Relaxed structures from a DFT study of these cases:
- tetrakis(tert-butoxo)hafnium adsorbed on a full inhibitor layer of butanal (bound by butanal → C4H8O*; 0.9 per nm²) on amorphous Si3N4 with 4.3 NH2 and 4.3 NH per nm²
- the reaction N-H* + Hf(OtBu)4 → N-Hf(OtBu)3* + tBuOH (Hf(OtBu)4 = tetrakis(tert-butoxo)hafnium) at a full inhibitor layer of butanal (bound by butanal → C4H8O*; 0.9 per nm²) on amorphous Si3N4 with 4.3 NH2 and 4.3 NH per nm²
- the reaction N-[C4H8O]* + Hf(OtBu)4 → N-Hf(OtBu)3* + [C4H8O]OtBu* (Hf(OtBu)4 = tetrakis(tert-butoxo)hafnium) at a full inhibitor layer of butanal (bound by butanal → C4H8O*; 0.9 per nm²) on amorphous Si3N4 with 4.3 NH2 and 4.3 NH per nm²

They can include metastable forms and reference structures, such as a clean host or a free molecule. Learned potentials proposed many of the starting structures, and made any amorphous part.

A slab (C20H72HfN46O5Si31), relaxed in r2SCAN+rVV10 with the first 39 atoms held:
175
Lattice="10.7284 0 0 0.5929 10.8538 0 0 0 30" pbc="T T F"
H 2.188 4.547 6
H 5.754 2.33 6.18
H 10.494 4.261 6.169
H 3.997 7.335 6.398
H 6.981 8.052 6.417
H 3.483 2.948 6.589
H 6.258 10.457 6.727
H 5.228 4.859 6.786
Si 1.007 4.577 6.898
H 1.956 8.568 7.009
H 10.335 1.802 7.178
N 3.734 6.919 7.282
Si 5.192 1.868 7.478
N 3.711 2.662 7.536
N 8.811 6.255 7.483
H 2.967 10.382 7.474
N 5.474 0.144 7.553
H 8.732 0.884 7.606
H 11.187 8.916 7.608
N 0.959 6.191 7.706
Si 7.428 7.49 7.714
N 8.138 0.096 7.828
Si 4.791 5.75 7.882
Si 2.231 7.385 7.867
N 10.335 8.554 8.019
N 1.193 3.546 8.275
Si 10.277 6.88 8.401
N 3.258 10.443 8.433
Si 10.619 2.415 8.501
N 6.178 6.616 8.522
Si 6.697 0.455 8.707
N 6.376 2.136 8.839
Si 2.889 3.427 8.774
Si 9.291 9.658 8.783
Si 8.696 4.95 8.914
N 7.897 8.588 8.904
N 9.094 3.269 8.985
N 3.942 4.813 9.137
N 2.371 7.853 9.543
Si 2.234 0.801 9.606
N 0.527 1.135 9.598
Si 3.455 9.267 9.635
Si 7.497 3.028 9.845
N 9.806 5.983 9.801
N 7.278 4.748 9.897
N 4.969 8.68 9.945
N 3.079 2.254 9.984
Si 6.615 8.947 9.978
Si 6.38 6.184 10.203
N 7.127 10.541 10.311
N 9.73 10.481 10.321
Si 3.898 5.081 10.822
N 3.319 10.553 10.819
Si 10.566 0.24 11.014
Si 1.994 7.105 11.14
N 6.831 7.65 11.132
N 4.967 6.273 11.192
N 2.293 5.366 11.321
Si 8.443 10.308 11.446
N 7.799 2.451 11.456
Si 10.042 5.785 11.472
Si 3.671 2.453 11.599
N 4.652 3.792 11.584
Si 4.837 7.951 11.576
N 0.415 7.075 11.849
N 10.512 4.153 11.866
N 0.887 9.69 12.035
N 3.127 8.033 12.09
N 8.863 8.78 12.129
N 4.761 1.249 12.156
Si 4.348 10.733 12.23
N 10.517 1.4 12.308
Si 9.443 2.783 12.3
Si 1.441 4.253 12.391
Si 6.462 1.747 12.534
H 5.087 4.003 12.48
N 8.7 6.06 12.498
Si 7.816 7.498 12.527
Si 10.48 8.514 12.543
N 2.25 2.734 12.56
N 5.231 9.314 12.643
N 7.355 0.308 12.842
H 6.193 9.596 12.802
Si 2.308 9.324 12.961
H 8.403 5.287 13.084
N 2.398 0.043 13.33
Si 1.319 1.46 13.301
H 8.065 10.717 13.74
N 6.165 2.806 13.833
N 8.969 3.205 13.907
N 6.9 7.458 13.955
N 1.419 4.819 14.075
H 6.092 8.031 14.134
H 6.931 3.349 14.204
H 0.754 5.57 14.249
O 10.324 8.445 14.207
H 9.661 3.725 14.438
H 2.338 5.161 14.351
H 8.71 2.411 14.481
H 5.477 2.504 14.52
H 1.985 7.576 14.498
N 1.907 8.586 14.474
H 7.356 7.163 14.802
N 0.982 1.863 14.915
H 0.598 10.114 14.852
H 3.611 0.874 14.954
C 0.642 9.019 14.99
H 6.356 10.017 15.009
H 4.905 5.448 15.15
H 3.7 6.744 15.356
H 0.748 1.039 15.465
H 7.981 5.451 15.544
O 4.233 1.288 15.578
H 4.045 9.53 15.708
H 6.746 0.362 15.886
C 4.448 6.134 15.869
C 6.541 10.474 15.982
Hf 1.246 3.453 16.238
H 5.224 6.816 16.228
H 9.001 6.767 16.163
O 10.363 4.574 16.287
H 9.058 9.289 16.259
C 8.402 5.899 16.447
C 4.674 0.274 16.503
H 7.917 3.314 16.461
O 2.886 4.447 16.53
C 11.111 8.733 16.453
H 10.974 7.652 16.579
C 4.17 10.083 16.641
H 6.878 9.692 16.668
H 10.097 10.582 16.82
C 9.889 9.509 16.934
H 3.218 10.567 16.862
H 5.405 3.89 17.046
C 3.835 5.361 17.035
H 1.272 9.02 17.023
C 9.269 4.86 17.147
H 7.577 6.222 17.088
C 8.455 3.584 17.373
H 4.395 9.373 17.441
H 2.32 6.833 17.496
H 9.118 2.765 17.643
H 5.818 1.671 17.682
C 4.929 4.577 17.747
C 4.973 0.99 17.81
O 0.981 2.453 17.884
C 3.129 6.306 18.005
H 4.114 1.58 18.124
H 5.689 5.252 18.149
H 7.72 3.717 18.17
H 10.399 6.318 18.266
H 3.823 7.048 18.409
C 9.48 9.224 18.371
C 9.822 5.412 18.457
H 9.142 8.193 18.488
H 1.508 10.769 18.54
H 5.226 0.271 18.593
H 4.51 3.997 18.571
H 8.664 9.879 18.684
H 2.705 5.737 18.836
H 2.551 0.485 18.897
H 10.489 4.683 18.916
H 10.312 9.379 19.063
C 1.514 0.527 19.217
H 9.657 1.299 19.197
C 0.991 1.959 19.217
H 9.022 5.65 19.164
H 2.903 2.868 19.644
C 10.304 1.943 19.795
H 9.867 2.94 19.829
C 1.895 2.855 20.06
H 1.516 3.879 20.073
H 1.445 0.096 20.219
H 10.328 1.547 20.812
H 1.949 2.496 21.09

A slab (C16H62HfN46O4Si31), relaxed in r2SCAN+rVV10 with the first 39 atoms held:
160
Lattice="10.7284 0 0 0.5929 10.8538 0 0 0 30" pbc="T T F"
H 2.188 4.547 6
H 5.754 2.33 6.18
H 10.494 4.261 6.169
H 3.997 7.335 6.398
H 6.981 8.052 6.417
H 3.483 2.948 6.589
H 6.258 10.457 6.727
H 5.228 4.859 6.786
Si 1.007 4.577 6.898
H 1.956 8.568 7.009
H 10.335 1.802 7.178
N 3.734 6.919 7.282
Si 5.192 1.868 7.478
N 3.711 2.662 7.536
N 8.811 6.255 7.483
H 2.967 10.382 7.474
N 5.474 0.144 7.553
H 8.732 0.884 7.606
H 11.187 8.916 7.608
N 0.959 6.191 7.706
Si 7.428 7.49 7.714
N 8.138 0.096 7.828
Si 4.791 5.75 7.882
Si 2.231 7.385 7.867
N 10.335 8.554 8.019
N 1.193 3.546 8.275
Si 10.277 6.88 8.401
N 3.258 10.443 8.433
Si 10.619 2.415 8.501
N 6.178 6.616 8.522
Si 6.697 0.455 8.707
N 6.376 2.136 8.839
Si 2.889 3.427 8.774
Si 9.291 9.658 8.783
Si 8.696 4.95 8.914
N 7.897 8.588 8.904
N 9.094 3.269 8.985
N 3.942 4.813 9.137
N 2.371 7.853 9.543
Si 2.237 0.798 9.608
N 0.53 1.133 9.597
Si 3.46 9.267 9.637
Si 7.494 3.03 9.844
N 9.803 5.981 9.797
N 7.277 4.749 9.898
N 3.078 2.257 9.987
N 4.973 8.675 9.953
Si 6.619 8.946 9.988
Si 6.381 6.188 10.208
N 7.128 10.543 10.314
N 9.73 10.479 10.322
Si 3.898 5.087 10.816
N 3.332 10.554 10.818
Si 10.567 0.233 11.013
Si 1.993 7.11 11.136
N 6.837 7.649 11.144
N 4.969 6.274 11.202
N 2.292 5.369 11.302
N 7.788 2.449 11.457
Si 10.037 5.783 11.464
Si 8.444 10.311 11.451
Si 3.67 2.456 11.599
N 4.657 3.795 11.578
Si 4.832 7.955 11.589
N 0.412 7.073 11.83
N 10.506 4.146 11.851
N 0.882 9.685 12.046
N 3.12 8.036 12.099
N 8.865 8.787 12.134
N 4.751 1.255 12.173
N 10.51 1.401 12.295
Si 9.432 2.781 12.289
Si 4.336 10.733 12.252
Si 1.435 4.263 12.366
Si 6.451 1.741 12.533
H 5.077 4.048 12.465
N 8.703 6.057 12.497
Si 7.827 7.501 12.539
Si 10.481 8.503 12.541
N 2.254 2.752 12.565
N 5.225 9.313 12.658
N 7.351 0.312 12.85
H 6.181 9.588 12.856
Si 2.3 9.327 12.986
H 8.457 5.293 13.121
N 2.372 0.053 13.316
Si 1.313 1.466 13.28
H 8.047 10.715 13.747
N 6.18 2.752 13.879
N 8.945 3.236 13.889
N 1.399 4.913 14.018
N 6.963 7.471 14
H 6.821 3.471 14.175
H 2.296 5.343 14.246
H 0.682 5.624 14.151
H 6.169 8.045 14.231
O 10.338 8.383 14.198
H 8.5 2.491 14.415
H 5.289 2.762 14.351
H 9.735 3.543 14.449
N 1.917 8.597 14.509
H 2.072 7.598 14.568
H 7.432 7.111 14.817
N 0.93 1.964 14.851
H 0.549 10.06 14.926
C 0.628 8.962 15.017
H 5.292 5.886 15.208
H 0.403 1.279 15.386
H 4.04 7.007 15.766
H 8.16 5.203 15.911
O 3.275 4.455 15.969
Hf 1.515 3.542 16.064
C 4.788 6.279 16.093
H 8.95 8.844 16.306
H 5.824 3.82 16.548
H 11.054 7.503 16.549
C 11.079 8.597 16.46
H 2.548 0.148 16.635
O 10.656 4.552 16.553
H 9.059 6.572 16.59
H 8.539 2.914 16.677
H 5.525 6.808 16.705
H 9.811 10.3 16.744
C 8.563 5.631 16.834
C 4.136 5.141 16.866
C 9.767 9.219 16.932
H 1.185 8.957 17.069
H 3.953 1.018 17.264
C 5.189 4.159 17.37
C 9.563 4.658 17.451
H 7.733 5.834 17.514
C 3.058 0.459 17.551
C 8.923 3.283 17.631
O 1.774 2.474 17.653
H 2.531 6.353 17.661
H 4.698 3.289 17.806
H 0.319 0.313 17.873
H 9.662 2.576 18.011
C 3.317 5.689 18.035
H 5.827 4.617 18.129
H 3.963 10.419 18.097
H 8.089 3.328 18.335
C 2.144 1.334 18.407
C 9.457 8.978 18.402
H 2.85 4.873 18.593
H 10.629 6.107 18.648
H 9.309 7.917 18.607
H 3.944 6.26 18.724
H 8.549 9.504 18.704
C 0.875 0.573 18.776
C 10.096 5.165 18.788
H 10.272 9.327 19.039
H 10.796 4.435 19.201
H 1.709 10.504 19.309
H 0.233 1.183 19.415
H 3.773 2.331 19.435
H 9.288 5.322 19.506
C 2.854 1.796 19.677
H 2.205 2.466 20.244
H 3.11 0.943 20.309

A slab (C4H36N46OSi31), relaxed in r2SCAN+rVV10 with the first 39 atoms held:
118
Lattice="10.7284 0 0 0.5929 10.8538 0 0 0 27.5" pbc="T T F"
H 2.188 4.547 6
H 5.754 2.33 6.18
H 10.494 4.261 6.169
H 3.997 7.335 6.398
H 6.981 8.052 6.417
H 3.483 2.948 6.589
H 6.258 10.457 6.727
H 5.228 4.859 6.786
Si 1.007 4.577 6.898
H 1.956 8.568 7.009
H 10.335 1.802 7.178
N 3.734 6.919 7.282
Si 5.192 1.868 7.478
N 3.711 2.662 7.536
N 8.811 6.255 7.483
H 2.967 10.382 7.474
N 5.474 0.144 7.553
H 8.732 0.884 7.605
H 11.187 8.916 7.608
N 0.959 6.191 7.706
Si 7.428 7.49 7.714
N 8.138 0.096 7.828
Si 4.791 5.75 7.882
Si 2.231 7.385 7.867
N 10.335 8.554 8.019
N 1.193 3.546 8.275
Si 10.277 6.88 8.401
N 3.258 10.443 8.433
Si 10.619 2.415 8.501
N 6.178 6.616 8.522
Si 6.697 0.455 8.707
N 6.376 2.136 8.839
Si 2.889 3.427 8.774
Si 9.291 9.658 8.783
Si 8.696 4.95 8.914
N 7.897 8.588 8.904
N 9.094 3.269 8.985
N 3.942 4.813 9.137
N 2.371 7.853 9.543
Si 2.234 0.8 9.609
N 0.524 1.124 9.594
Si 3.459 9.267 9.639
Si 7.497 3.031 9.841
N 9.795 5.991 9.792
N 7.276 4.748 9.896
N 3.067 2.262 9.998
N 4.974 8.68 9.951
Si 6.62 8.945 9.987
Si 6.381 6.187 10.205
N 7.134 10.542 10.318
N 9.734 10.457 10.33
Si 3.894 5.086 10.821
N 3.326 10.556 10.822
Si 10.569 0.221 11.015
Si 1.995 7.103 11.136
N 6.844 7.647 11.142
N 4.969 6.275 11.194
N 2.29 5.365 11.31
N 7.802 2.455 11.455
Si 10.041 5.781 11.452
Si 8.448 10.291 11.46
Si 3.654 2.462 11.619
N 4.643 3.796 11.592
Si 4.832 7.954 11.583
N 10.51 4.144 11.794
N 0.411 7.072 11.822
N 3.124 8.043 12.084
N 0.874 9.689 12.082
N 4.754 1.262 12.183
N 8.865 8.779 12.177
Si 4.349 10.732 12.248
N 10.515 1.404 12.287
Si 9.455 2.791 12.265
Si 1.423 4.269 12.397
Si 6.466 1.743 12.522
H 5.091 4.033 12.472
N 8.706 6.048 12.491
Si 7.821 7.486 12.544
N 2.237 2.744 12.599
Si 10.485 8.485 12.572
N 5.235 9.311 12.652
N 7.342 0.302 12.845
H 6.193 9.587 12.843
Si 2.305 9.319 12.989
H 8.423 5.28 13.088
N 2.392 0.042 13.327
Si 1.303 1.421 13.278
N 6.233 2.805 13.833
H 8.111 10.758 13.755
N 9.068 3.233 13.905
N 1.237 4.858 14.024
N 6.926 7.408 13.995
H 0.766 5.75 14.132
H 7.002 3.345 14.202
H 6.167 8.034 14.216
O 10.358 8.299 14.222
H 9.818 3.796 14.299
H 8.88 2.46 14.532
H 5.47 2.656 14.472
H 2.173 7.542 14.485
N 1.951 8.531 14.483
H 2.056 4.827 14.617
H 7.444 7.143 14.82
N 0.848 1.597 14.927
C 0.671 8.794 15.076
H 0.556 9.886 15.15
H 0.497 2.493 15.231
H 1.569 1.279 15.561
H 0.711 7.103 16.38
C 0.508 8.18 16.45
H 10.187 8.285 16.745
H 2.455 8.714 17.181
C 1.412 8.83 17.489
H 1.215 9.909 17.496
H 1.426 7.191 18.912
C 1.206 8.261 18.886
H 10.901 8.392 19.214
H 1.852 8.751 19.617

A slab (C20H72HfN46O5Si31), relaxed in r2SCAN+rVV10 with the first 39 atoms held:
175
Lattice="10.7284 0 0 0.5929 10.8538 0 0 0 30" pbc="T T F"
H 2.188 4.547 6
H 5.754 2.33 6.18
H 10.494 4.261 6.169
H 3.997 7.335 6.398
H 6.981 8.052 6.417
H 3.483 2.948 6.589
H 6.258 10.457 6.727
H 5.228 4.859 6.786
Si 1.007 4.577 6.898
H 1.956 8.568 7.009
H 10.335 1.802 7.178
N 3.734 6.919 7.282
Si 5.192 1.868 7.478
N 3.711 2.662 7.536
N 8.811 6.255 7.483
H 2.967 10.382 7.474
N 5.474 0.144 7.553
H 8.732 0.884 7.606
H 11.187 8.916 7.608
N 0.959 6.191 7.706
Si 7.428 7.49 7.714
N 8.138 0.096 7.828
Si 4.791 5.75 7.882
Si 2.231 7.385 7.867
N 10.335 8.554 8.019
N 1.193 3.546 8.275
Si 10.277 6.88 8.401
N 3.258 10.443 8.433
Si 10.619 2.415 8.501
N 6.178 6.616 8.522
Si 6.697 0.455 8.707
N 6.376 2.136 8.839
Si 2.889 3.427 8.774
Si 9.291 9.658 8.783
Si 8.696 4.95 8.914
N 7.897 8.588 8.904
N 9.094 3.269 8.985
N 3.942 4.813 9.137
N 2.371 7.853 9.543
Si 2.212 0.803 9.601
N 0.505 1.111 9.595
Si 3.45 9.27 9.64
Si 7.499 3.033 9.829
N 9.792 5.99 9.793
N 7.273 4.746 9.889
N 3.046 2.265 10.002
N 4.971 8.693 9.961
Si 6.625 8.941 9.991
Si 6.392 6.193 10.205
N 7.155 10.536 10.321
N 9.767 10.378 10.373
Si 3.883 5.11 10.819
N 3.283 10.559 10.819
Si 10.596 0.179 11.062
Si 1.968 7.125 11.141
N 6.903 7.636 11.109
N 4.978 6.289 11.201
N 2.273 5.387 11.297
N 7.805 2.453 11.438
Si 10.02 5.782 11.453
Si 8.452 10.295 11.489
Si 3.628 2.474 11.622
N 4.61 3.815 11.598
Si 4.786 7.963 11.585
N 10.504 4.153 11.808
N 11.104 7.088 11.822
N 3.091 8.057 12.086
N 4.743 1.274 12.16
Si 9.451 2.787 12.25
Si 4.327 10.745 12.224
N 10.516 1.41 12.272
N 8.828 8.821 12.329
N 0.869 9.684 12.281
Si 1.422 4.286 12.396
Si 6.448 1.773 12.493
H 5.068 4.043 12.475
N 8.667 6.024 12.48
N 2.218 2.751 12.618
Si 7.802 7.474 12.557
Si 10.471 8.464 12.647
N 5.224 9.322 12.626
N 7.354 0.365 12.85
H 6.185 9.592 12.798
H 8.5 5.29 13.159
Si 2.363 9.297 13.164
N 2.412 0.075 13.327
Si 1.285 1.411 13.28
H 7.852 10.701 13.71
N 6.214 2.867 13.787
N 9.061 3.213 13.899
N 1.295 4.907 14.014
N 6.901 7.407 14.014
H 0.978 5.867 14.11
H 7.012 3.354 14.172
H 6.088 7.989 14.165
H 9.825 3.743 14.31
O 10.406 8.018 14.253
H 5.459 2.71 14.436
H 6.755 6.492 14.415
H 8.838 2.428 14.503
H 2.117 4.761 14.585
H 2.432 7.584 14.578
N 2.477 8.596 14.704
N 0.774 1.489 14.915
H 5.104 10.518 14.886
H 8.939 10.118 14.985
H 4.617 6.306 15.213
H 0.523 9.577 15.228
H 3.457 1.959 15.267
H 0.276 2.289 15.27
H 10.023 5.691 15.353
C 10.502 8.795 15.397
H 5.904 0.48 15.637
H 1.467 1.175 15.583
H 8.68 6.771 15.74
C 5.624 10.706 15.824
C 9.271 9.552 15.858
H 5.413 4.931 16.014
H 3.653 5.074 16.047
C 4.585 5.643 16.08
H 8.443 8.903 16.149
C 9.458 6.14 16.165
H 5.965 9.75 16.228
C 3.754 1.944 16.318
H 4.641 2.569 16.446
O 11.109 7.986 16.425
H 9.88 0.325 16.533
H 8.978 5.34 16.737
H 6.319 7.655 16.668
C 4.06 0.522 16.789
H 7.534 1.157 16.803
H 1.345 5.614 16.794
Hf 2.518 8.911 16.825
O 3.457 10.609 16.807
H 2.952 2.383 16.917
C 9.705 10.521 16.957
C 10.367 6.898 17.119
O 3.711 7.5 17.294
C 4.66 6.455 17.373
C 7.994 0.5 17.548
C 6.043 7.069 17.547
C 0.744 5.987 17.626
H 6.795 6.29 17.686
H 10.2 9.964 17.752
H 8.738 8.06 17.997
H 7.8 10.717 17.952
H 0.305 5.133 18.143
C 4.624 0.589 18.205
H 5.513 1.22 18.232
H 1.389 6.52 18.327
C 9.587 7.451 18.303
H 8.362 1.13 18.362
H 6.054 7.719 18.424
H 3.328 5.143 18.467
O 1.553 9.258 18.547
C 4.323 5.575 18.575
H 5.492 10.446 18.555
H 5.043 4.759 18.664
H 1.782 0.868 18.797
H 3.887 1.009 18.89
H 9.199 6.612 18.886
H 10.248 8.039 18.93
H 0.056 0.859 19.166
C 1.043 0.583 19.544
H 4.35 6.166 19.492
H 3.846 9.759 19.784
C 1.688 9.926 19.786
H 10.304 9.813 20.275
C 3.008 9.509 20.434
H 1.228 1.14 20.466
H 3.009 8.427 20.591
C 0.536 9.53 20.711
H 0.538 8.452 20.885
H 3.157 10 21.398
H 0.631 10.031 21.677
